Relaxed surfaces of Mg4Al6O12S (I-43m)

Miller indices refer to the conventional cell with roughly a = 8.5 Å. A slab's termination, or an adsorbate's site, needn't be the most stable one. Unless it was free, the lattice is the bulk crystal's, which may come from another functional.

A (310) slab (24 Al, 16 Mg, 48 O and 4 S atoms), relaxed in r2SCAN with the first 30 atoms held:
92
Lattice="8.5432 0 0 -4.2716 13.508 0 0 0 25.1264" pbc="T T F"
O -1.167 10.947 10.689
O -3.104 12.984 11.071
S 4.272 2.702 11.212
O 5.439 6.282 11.176
O 1.167 12.629 11.249
O 1.167 5.927 11.353
O 3.104 7.964 11.736
Al 0 4.728 11.888
Al 0 11.482 11.888
O 7.657 1.225 11.951
Mg 5.721 0.869 12.129
O -1.167 8.142 12.092
Mg 2.823 9.89 12.081
O 0.886 10.068 12.438
Al -2.136 6.754 12.563
Al 2.136 6.754 12.563
O 0.886 3.44 12.689
Mg 2.823 3.618 13.045
O -1.167 5.366 13.035
Mg -2.823 12.639 12.998
Al 0 2.026 13.239
Al 0 8.78 13.239
O -0.886 12.283 13.176
O 3.104 5.544 13.39
O 1.167 7.581 13.773
O 1.167 0.879 13.877
S 4.272 10.806 13.914
O 5.439 7.226 13.951
O 5.439 0.524 14.055
O 7.376 2.561 14.438
O 5.426 1.096 7.692
O 3.183 9.582 7.697
Mg 7.398 1.065 7.991
O 3.471 2.91 8.004
Al 5.293 2.913 7.998
O 7.161 2.964 7.983
Mg 1.409 9.78 8.086
Al 0.28 13.247 8.29
O 1.103 11.772 8.491
Al 3.27 4.634 8.645
O 5.097 4.558 8.596
S -0.153 8.093 8.577
O 1.422 4.501 8.71
O -3.171 11.299 8.689
Al -0.016 3.52 9.03
Al 4.234 10.017 8.952
O -1.241 13.429 9.016
Mg 2.613 1.811 9.347
O 0.638 1.867 9.432
O 3.239 6.261 9.38
Mg 1.277 6.42 9.471
O 3.087 13.439 9.478
O 5.071 8.716 9.843
Al -2.196 12.081 9.819
Al 2.174 12.028 9.917
Mg -1.574 8.998 10.329
O 3.058 10.622 10.288
O -0.832 4.189 10.436
Mg 5.818 4.622 10.368
Al 4.198 7.331 10.443
Al -0.017 0.632 10.563
Al 4.161 6.302 14.545
Al 0.067 12.74 14.622
Mg 6.988 4.522 14.825
O -0.748 9.118 14.792
O 3 2.866 14.93
Al 2.181 1.322 15.241
Al 6.365 1.369 15.303
O 0.955 11.468 15.505
Mg 0.955 7.242 15.63
Mg -2.732 9.613 15.589
O 4.896 5.08 15.674
O -1.163 13.427 15.736
O 3.057 6.952 15.798
Mg 2.963 11.407 15.855
Al 4.206 3.468 16.113
Al 0.098 9.999 16.08
O 7.275 0.088 16.167
O 5.439 2.349 16.374
O 1.08 1.825 16.571
S -0.226 5.403 16.609
O 4.021 9.808 16.612
O 1.337 8.874 16.717
Mg 1.357 3.722 16.81
O -1.381 10.472 16.859
Al 0.118 0.475 17.086
Al 3.057 8.467 17.054
Al 3.702 5.905 17.152
Mg -1.785 12.239 17.244
O 3.151 4.249 17.337
O -3.374 12.842 17.982
O 3.637 7.247 18.193

A (100) slab (18 Al, 12 Mg, 36 O and 3 S atoms), relaxed in r2SCAN:
69
Lattice="8.5432 0 0 0 8.5432 0 0 0 27.1349" pbc="T T F"
O 7.303 3.633 7.915
O 1.895 5.331 7.948
Mg 1.437 7.192 8.09
O 5.358 0.863 8.33
O 3.048 2.877 8.348
O 5.296 5.875 8.434
O 3.306 7.474 8.403
Mg 7.042 1.877 8.469
Al 3.524 5.726 8.648
Al 4.991 7.752 8.757
Al 6.383 4.508 9.041
Al 1.936 3.959 9.086
Al 4.285 2.058 9.186
S 8.5 0.033 9.299
O 5.552 3.101 9.928
O 3.031 5.016 10.17
O 0.871 3.232 10.254
O 7.338 5.232 10.36
O 3.457 1.225 10.518
O 5.321 7.606 10.467
Mg 1.517 1.436 10.74
Mg 7.158 7.096 10.813
Al 8.448 4.255 11.31
Al 4.3 0.042 11.494
Mg 5.674 2.862 11.971
Mg 2.819 5.651 12.007
O 0.851 5.371 12.306
O 3.085 7.638 12.341
O 7.609 3.123 12.36
O 5.447 0.942 12.465
O 1.195 1.211 12.665
O 7.46 7.381 12.678
Al 0.01 2.198 13.525
S 4.263 4.257 13.534
Al 0.01 6.317 13.544
Al 2.12 8.529 13.534
Al 6.458 8.529 13.534
O 7.46 1.134 14.391
O 1.195 7.304 14.403
O 5.447 7.573 14.603
O 3.085 0.876 14.728
O 7.609 5.392 14.708
O 0.851 3.143 14.763
Mg 2.819 2.864 15.062
Mg 5.674 5.653 15.097
Al 4.3 8.473 15.575
Al 8.448 4.26 15.758
Mg 7.158 1.419 16.255
Mg 1.517 7.079 16.329
O 5.321 0.908 16.602
O 3.457 7.29 16.551
O 7.338 3.283 16.709
O 0.871 5.282 16.815
O 3.031 3.499 16.899
O 5.552 5.413 17.141
S 8.5 8.481 17.769
Al 4.285 6.457 17.883
Al 6.383 4.006 18.028
Al 1.936 4.556 17.983
Al 4.991 0.762 18.312
Al 3.524 2.788 18.421
O 5.296 2.639 18.634
Mg 7.042 6.638 18.6
O 3.306 1.041 18.666
O 3.048 5.637 18.721
O 5.358 7.651 18.739
Mg 1.437 1.323 18.978
O 1.895 3.183 19.121
O 7.303 4.882 19.154

A (310) slab (24 Al, 16 Mg, 48 O and 4 S atoms), relaxed in r2SCAN with the first 36 atoms held:
92
Lattice="8.5432 0 0 -4.2716 13.508 0 0 0 25.0222" pbc="T T F"
Al 0 0.675 10.574
O 3.385 3.927 10.637
Al 4.272 7.429 10.574
Mg 1.449 3.57 10.815
O 3.104 10.843 10.778
Mg -1.449 12.592 10.767
O -3.385 12.77 11.124
Al -2.136 9.456 11.249
Al 2.136 9.456 11.249
O 5.158 6.141 11.375
Mg 5.721 1.833 11.684
Mg -1.449 6.32 11.731
O 3.104 8.068 11.721
O 7.657 1.476 11.862
Al 4.272 4.728 11.925
Al 4.272 11.482 11.925
O -1.167 8.246 12.076
O -3.104 10.283 12.459
S 4.272 0 12.6
O 5.439 3.581 12.563
O 1.167 9.927 12.637
O 1.167 3.225 12.741
O 3.104 5.262 13.124
Al 0 2.026 13.275
Al 0 8.78 13.275
O 3.385 12.032 13.338
O -1.167 5.44 13.479
Mg 2.823 7.188 13.469
Mg 1.449 11.675 13.516
O 0.886 7.367 13.825
Al 2.136 4.052 13.951
Al 6.407 4.052 13.951
O 0.886 0.738 14.076
Mg 2.823 0.916 14.433
O 7.376 2.665 14.422
Mg -2.823 9.938 14.385
O 5.284 7.255 7.157
O 5.588 0.557 7.393
S -3.531 12.006 7.64
O 0.913 0.136 7.758
O 7.672 2.654 8.045
Al 4.379 6.189 8.038
O 2.947 2.61 8.122
Mg -2.345 8.548 8.114
O -0.473 8.714 8.157
Al 0.305 13.018 8.184
O 5.017 4.642 8.398
Al 6.587 1.441 8.505
Mg 6.95 4.263 8.504
Al 2.032 1.242 8.582
O 0.931 11.454 8.567
Mg 1.062 7.422 8.935
Mg 2.918 11.802 9.018
O -1.044 13.481 9.11
Al 4.14 3.262 9.152
O 3.241 6.867 9.172
Al 0.044 10.045 9.158
O 7.215 0.148 9.58
O 5.47 2.266 9.752
O 1.256 9.029 9.899
S -0.019 5.467 9.97
O 5.483 8.573 10.027
O 1.256 1.76 10.096
O -1.121 10.627 10.398
Al -0.056 6.108 14.639
O -0.875 9.584 14.593
Al 4.242 12.858 14.59
O 3.079 2.889 14.917
O 1.187 4.957 15.177
O -3.12 11.71 15.197
S 4.267 8.055 15.314
O 5.608 4.387 15.412
O 1.275 11.242 15.537
O 3.111 13.406 15.828
Mg 6.773 1.692 15.929
Al -0.035 10.146 16.041
Al 4.249 3.524 16.086
O -1.022 6.662 16.102
Mg 5.473 6.119 16.226
O 2.838 0.11 16.433
Al -2.177 12.027 16.573
O 4.995 2.022 16.708
Mg 2.767 9.375 16.691
O 0.858 8.834 16.847
Al 2.297 12.121 16.788
Mg 1.999 5.317 16.934
O 3.805 4.875 17.09
O -1.214 10.789 17.13
Al 4.329 0.508 17.214
Al 0.217 7.263 17.22
O 3.425 10.981 17.361
O 1.211 12.998 17.831

A (211) slab (18 Al, 12 Mg, 36 O and 3 S atoms), relaxed in r2SCAN with the first 26 atoms held:
69
Lattice="7.3987 0 0 0 12.082 0 0 0 24.7833" pbc="T T F"
O 3.073 3.219 10.648
O 3.073 8.863 10.648
O 3.302 6.041 10.83
Mg 1.63 2.049 11.323
Mg 1.63 10.033 11.323
Mg 6.562 6.041 11.385
O 5.769 1.569 11.601
Al 3.699 4.531 11.634
Al 3.699 7.551 11.634
O 5.769 10.513 11.601
O 5.444 4.472 11.83
O 5.444 7.61 11.83
S 2.466 0 12.506
Mg 4.976 0 12.506
Al 6.166 3.02 12.506
O 0.512 3.219 12.459
O 0.512 8.863 12.459
Al 6.166 9.061 12.506
O 0.607 6.041 12.736
O 2.978 4.39 13.23
O 2.978 7.692 13.23
Al 1.233 4.531 13.378
Al 1.233 7.551 13.378
O 5.539 2.822 14.136
O 5.539 9.26 14.136
O 5.769 0 14.318
O 0.939 0.346 7.278
O 0.531 3.43 7.582
Al 1.251 1.954 7.876
Mg 4.012 0.282 8.222
O 3.025 1.931 8.164
Mg 6.34 4.227 8.212
O 3.417 7.681 8.154
O 4.198 4.807 8.38
Mg 5.333 7.377 8.396
O 2.857 10.86 8.653
Al 1.214 11.577 8.724
Mg 2.697 6.045 8.886
O 5.28 9.283 8.926
Al 3.869 3.218 9.035
Al 3.496 9.211 8.984
O 5.537 2.649 9.06
S 7.362 6.302 9.073
O 5.582 12.025 9.255
O 0.711 1.233 9.7
O 0.449 10.438 9.774
Al 6.311 1.387 9.926
Al 6.1 10.466 9.873
Mg 4.074 4.061 14.836
Mg 4.212 7.929 14.788
Mg 1.531 0.158 14.879
O 0.812 4.487 15.012
O 0.817 7.626 15.099
Al 6.192 10.575 15.12
Al 6.172 1.547 15.182
O 0.555 10.568 15.319
O 0.499 1.66 15.437
Al 1.349 9.105 15.648
O 2.874 2.893 16.047
S 4.854 6.02 15.999
O 3.001 9.24 16.035
Al 1.103 3.201 16.182
O 2.916 0.006 16.424
Mg 7.129 5.396 16.365
Al 3.704 1.553 16.624
Al 3.833 10.635 16.565
O 5.348 1.525 16.695
O 5.472 10.444 16.686
O 0.344 3.97 17.482

A (111) slab (30 Al, 20 Mg, 60 O and 5 S atoms), relaxed in r2SCAN with the first 45 atoms held:
115
Lattice="12.082 0 0 6.041 10.4633 0 0 0 26.2545" pbc="T T F"
O 10.513 2.812 10.974
O 13.65 2.812 10.974
O 7.692 7.699 10.974
O 16.472 7.699 10.974
O 9.26 10.416 10.974
O 14.904 10.416 10.974
O 6.041 0.23 11.07
O 3.219 5.117 11.07
O 8.863 5.117 11.07
O 4.472 2.582 11.299
O 7.61 2.582 11.299
O 6.041 5.299 11.299
Al 4.531 0.872 11.696
Al 7.551 0.872 11.696
Al 3.02 3.488 11.696
Al 9.061 3.488 11.696
Al 4.531 6.104 11.696
Al 7.551 6.104 11.696
Mg 12.082 2.366 12.092
Mg 8.09 9.28 12.092
Mg 16.074 9.28 12.092
S 0 0 12.929
Mg 12.082 6.976 12.972
O 4.39 0.724 13.441
O 7.692 0.724 13.441
O 2.822 3.44 13.441
O 9.26 3.44 13.441
O 4.472 6.299 13.441
O 7.61 6.299 13.441
O 12.082 3.717 13.536
O 9.26 8.605 13.536
O 14.904 8.605 13.536
O 10.513 6.07 13.765
O 13.65 6.07 13.765
O 12.082 8.787 13.765
Al 10.572 4.36 14.162
Al 13.592 4.36 14.162
Al 9.061 6.976 14.162
Al 15.102 6.976 14.162
Al 10.572 9.591 14.162
Al 13.592 9.591 14.162
Mg 3.992 2.305 14.559
Mg 8.09 2.305 14.559
Mg 6.041 5.854 14.559
S 6.041 3.488 15.395
Mg 6.041 0.906 8.075
S 6.041 3.488 8.085
Mg 3.805 4.779 8.075
Mg 8.277 4.778 8.075
Mg 0 0 8.543
O 2.791 1.611 8.607
O 9.291 1.612 8.607
O 10.075 4.252 8.564
O 14.09 4.251 8.564
O 8.719 6.599 8.564
O 15.445 6.599 8.564
O 6.041 7.24 8.607
O 10.727 10.076 8.564
O 13.437 10.077 8.564
O 12.082 1.931 8.821
O 7.713 9.498 8.821
O 16.451 9.498 8.821
Al 3.112 0.029 9.15
Al 8.97 0.03 9.15
Al 1.582 2.68 9.15
Al 10.501 2.681 9.15
Al 4.51 7.754 9.15
Al 7.571 7.753 9.15
Mg 10.11 5.837 9.654
Mg 14.054 5.837 9.654
Mg 12.082 9.252 9.654
Mg 6.041 3.488 10.548
S 12.082 6.976 10.57
Mg 0 0 15.28
O 10.421 4.201 15.931
O 13.743 4.201 15.931
O 8.849 6.925 15.931
O 15.315 6.925 15.931
O 10.509 9.801 15.931
O 13.655 9.801 15.931
O 2.889 1.668 16.086
O 9.193 1.668 16.086
O 12.082 1.785 16.102
O 6.041 7.128 16.086
O 7.586 9.571 16.102
O 16.577 9.571 16.102
Al 10.626 2.578 16.595
Al 13.538 2.579 16.595
Al 7.546 7.913 16.595
Al 16.618 7.913 16.595
Al 9.002 10.435 16.595
Al 15.162 10.435 16.595
Mg 10.194 5.885 16.905
Mg 13.971 5.885 16.905
Mg 12.082 9.156 16.905
Mg 6.041 3.488 17.876
S 12.082 6.976 17.876
O 10.527 2.752 18.332
O 13.637 2.752 18.332
O 7.647 7.74 18.332
O 16.518 7.741 18.332
O 9.202 10.435 18.332
O 14.962 10.434 18.332
O 6.041 0.218 18.52
O 3.209 5.123 18.52
O 8.873 5.123 18.52
Al 4.482 0.875 18.68
Al 7.599 0.875 18.68
Al 2.999 3.445 18.68
Al 9.083 3.444 18.68
Al 4.558 6.144 18.68
Al 7.524 6.143 18.68
O 4.511 2.605 18.872
O 7.57 2.605 18.872
O 6.041 5.254 18.872

A (321) slab (30 Al, 20 Mg, 60 O and 5 S atoms), relaxed in r2SCAN with the first 46 atoms held:
115
Lattice="7.3987 0 0 -2.4662 18.4555 0 0 0 26.2411" pbc="T T F"
O 3.073 0.876 11.015
O 3.302 14.45 11.046
O 5.539 9.843 11.315
O 0.512 8.129 11.488
Mg -0.837 18.055 11.457
O 5.444 12.667 11.576
O 3.302 17.53 11.638
O 3.302 3.612 11.727
Al 6.166 8.239 11.66
Al 3.699 12.853 11.66
O 3.073 6.418 12.081
O 0.512 11.371 12.112
Al 3.699 1.977 12.231
Al -1.233 11.205 12.231
S 0 15.819 12.231
Mg 2.51 15.819 12.231
Mg 6.562 3.508 12.271
O 5.444 1.883 12.413
Al 6.166 0.33 12.802
O 0.512 0.534 12.793
Al 3.699 4.943 12.802
O 5.444 4.964 13.006
Mg 1.63 7.439 12.966
O 5.769 7.859 13.329
O 3.073 12.74 13.298
O 0.607 3.252 13.598
Mg 1.63 11.463 13.74
O 2.978 1.538 13.771
Al 1.233 1.648 13.944
O 0.512 6.075 13.86
Al 6.166 6.262 13.944
O 5.769 10.939 13.922
O 3.302 15.477 14.01
O 2.978 4.78 14.395
O 3.073 18.282 14.364
Al 1.233 4.614 14.515
S 2.466 9.228 14.515
Mg 4.976 9.228 14.515
Al 3.699 13.842 14.515
Mg -0.837 15.372 14.555
O 5.444 13.747 14.696
Al -1.233 12.194 15.085
O 0.512 12.398 15.076
Al 3.699 16.808 15.085
Mg 4.096 0.848 15.249
O -1.955 16.828 15.289
O -1.648 17.029 7.173
O 0.151 1.513 7.747
Al 1.109 0.166 7.763
O 2.819 0.114 8.233
Mg 1.706 17.16 8.174
O 2.774 13.699 8.263
O 0.473 15.594 8.474
Al -1.24 16.149 8.573
Mg 6.131 2.315 8.698
Al 1.186 14.03 8.671
O 0.183 7.212 8.859
O 4.153 2.696 8.964
O 3.188 16.285 9.035
O 5.301 0.353 9.175
O 3.978 5.551 9.332
Mg 6.141 6.01 9.332
O -1.927 14.689 9.25
Al 3.735 14.665 9.313
Al 3.713 1.111 9.374
O 0.864 10.112 9.464
Mg 2.977 4.004 9.739
Al 1.034 8.404 9.756
O 0.515 12.998 9.848
O -1.79 17.518 9.786
Al 3.829 17.622 9.948
O 2.827 8.297 9.977
S 0.071 3.955 10.052
Mg 3.858 9.869 10.288
Al 3.66 6.827 10.424
Al 1.191 11.44 10.447
O 5.326 7.247 10.613
O 2.957 11.533 10.775
Mg -0.88 14.009 10.759
O 0.862 1.256 15.579
O 5.571 6.157 15.626
Mg 4.276 4.658 15.884
O 0.54 15.178 15.962
O 2.958 13.367 16.07
O 0.83 4.335 16.222
Al 1.221 13.611 16.153
O 0.489 17.971 16.23
O 5.871 8.895 16.31
Al -1.25 18.141 16.266
O 2.958 16.609 16.638
O 5.577 11.702 16.681
Al 6.248 7.238 16.819
Mg 1.606 8.802 16.751
Mg 7.012 1.699 16.947
S 4.831 2.553 16.865
Al 1.237 16.559 16.939
Al 1.401 5.652 17.042
O 0.605 7.159 17.055
Al -1.181 10.231 17.399
O 3.049 5.735 17.471
Mg 4.239 12.923 17.512
O 0.583 10.244 17.61
O -2.291 18.367 17.683
O 0.761 13.176 17.86
Al 1.375 11.642 18.135
Mg 4.147 16.767 18.129
Al 3.871 7.024 18.208
O 3.016 8.542 18.279
O 5.517 6.926 18.36
O 3.023 11.46 18.525
O 1.007 16.2 18.582
Mg -0.145 14.772 18.657
Al 3.833 9.974 18.828
O 5.484 10.075 18.959
S 4.926 14.647 19.015

A (110) slab (24 Al, 16 Mg, 48 O and 4 S atoms), relaxed in r2SCAN:
92
Lattice="7.3987 0 0 -2.4662 13.9511 0 0 0 26.402" pbc="T T F"
S 0.063 0.162 7.13
O 1.365 12.399 7.144
O 5.439 10.698 7.217
Mg 3.988 11.877 7.305
Mg -0.113 13.534 7.382
Al -1.334 9.701 8.431
Al 1.299 11.342 8.483
O 0.468 9.809 8.593
O 5.803 7.985 8.653
O 3.248 0.873 8.763
O 5.486 2.736 8.78
O 0.556 4.166 8.788
O 2.993 11.104 8.821
Al 6.303 4.241 8.973
Al 3.844 2.409 9.088
Mg 6.728 1.062 9.165
Mg 1.351 8.401 9.466
O 5.442 5.388 9.879
O 0.567 12.252 9.883
O 3.047 3.552 10.053
Al 6.05 7.085 10.058
O 5.471 10.365 10.052
Al 1.284 3.479 10.193
Al 3.742 10.415 10.203
Al 1.274 13.8 10.156
O 5.476 0.054 10.368
O 0.67 1.849 10.406
O 0.397 7.015 10.398
O 2.964 8.831 10.427
Mg -0.829 11.552 11.091
Mg 4.092 4.809 11.225
O -1.906 13.198 11.518
O 3.055 0.629 11.596
O 0.797 4.359 11.634
O 2.855 6.251 11.58
O 5.332 7.528 11.62
O 3.323 11.363 11.65
Al 1.304 0.82 11.683
Al 1.111 6.089 11.695
Al 3.611 7.832 11.698
Al 3.749 13.057 11.683
Mg 4.139 1.072 13.201
O 0.941 1.633 13.201
Mg 0.073 3.411 13.201
S 4.943 3.494 13.201
O 0.474 6.703 13.201
Mg -0.97 8.052 13.201
O 3.271 8.651 13.201
S -0.005 10.398 13.201
Mg 2.502 10.471 13.201
O 3.156 13.737 13.201
Al 1.304 0.82 14.719
Al 1.111 6.089 14.707
Al 3.611 7.832 14.704
Al 3.749 13.057 14.719
O 3.055 0.629 14.806
O 0.797 4.359 14.768
O 2.855 6.251 14.822
O 5.332 7.528 14.781
O 3.323 11.363 14.752
O -1.906 13.198 14.883
Mg 4.092 4.809 15.177
Mg -0.829 11.552 15.311
O 5.476 0.054 16.034
O 0.67 1.849 15.996
O 0.397 7.015 16.004
O 2.964 8.831 15.975
Al 1.284 3.479 16.209
Al 3.742 10.415 16.199
Al 1.274 13.8 16.246
O 3.047 3.552 16.349
Al 6.05 7.085 16.344
O 5.471 10.365 16.35
O 5.442 5.388 16.523
O 0.567 12.252 16.519
Mg 1.351 8.401 16.936
Mg 6.728 1.062 17.237
Al 3.844 2.409 17.314
Al 6.303 4.241 17.429
O 3.248 0.873 17.639
O 5.486 2.736 17.622
O 0.556 4.166 17.614
O 2.993 11.104 17.581
O 5.803 7.985 17.749
O 0.468 9.809 17.809
Al 1.299 11.342 17.919
Al -1.334 9.701 17.971
Mg -0.113 13.534 19.02
Mg 3.988 11.877 19.097
O 5.439 10.698 19.185
S 0.063 0.162 19.271
O 1.365 12.399 19.258
